Relaxed structures from a DFT study of these cases:
- the reaction La* + 3 Cl* + 2 iPrOH(g) → La vacancy + LaCl(OiPr)2(g) + 2 HCl(g) at a top La atom (originally bonded to 8 Cl) on LaCl3(10-10)
- the etch reaction LaCl3(s) + 2 iPrOH(g) → LaCl(OiPr)2(g) + 2 HCl(g) of bulk LaCl3 (P63/m)
- a top La atom (originally bonded to 8 Cl) carrying 2 OiPr (the surface has 2 Cl fewer) on LaCl3(10-10)
- a top La atom (originally bonded to 8 Cl) carrying 1 OiPr (the surface has 1 Cl fewer) on LaCl3(10-10)
- the reaction La* + 3 Cl* → La vacancy + LaCl3(g) at a top La atom (originally bonded to 8 Cl) on LaCl3(10-10)
- the reaction La(OiPr)* + Cl* + iPrOH(g) → La(OiPr)2* + HCl(g) at a top La atom (originally bonded to 8 Cl) on LaCl3(10-10)
- the reaction La(OiPr)2* + Cl* → La vacancy + LaCl(OiPr)2(g) at a top La atom (originally bonded to 8 Cl) on LaCl3(10-10)

They can include metastable forms and reference structures, such as a clean host or a free molecule. Learned potentials proposed many of the starting structures, and made any amorphous part.

A molecule (C6ClH14LaO2), relaxed in r2SCAN+rVV10:
24
C6ClH14LaO2
La -2.433 0.402 -0.138
Cl -3.925 -1.107 1.457
O -1.112 1.65 0.943
C -0.048 2.2 1.688
C 1.112 2.533 0.764
C 0.362 1.232 2.787
H -0.407 3.13 2.155
H 1.483 1.62 0.291
H 0.792 3.221 -0.021
H 1.934 2.996 1.314
H -0.49 0.991 3.422
H 1.152 1.657 3.41
H 0.736 0.305 2.343
O -1.297 -0.747 -1.502
C -0.336 -1.56 -2.139
C 1.063 -1.072 -1.795
C -0.545 -3.013 -1.74
H -0.484 -1.468 -3.226
H 1.231 -1.158 -0.719
H 1.824 -1.66 -2.311
H 1.183 -0.025 -2.079
H -1.558 -3.334 -1.983
H 0.161 -3.667 -2.257
H -0.398 -3.128 -0.664
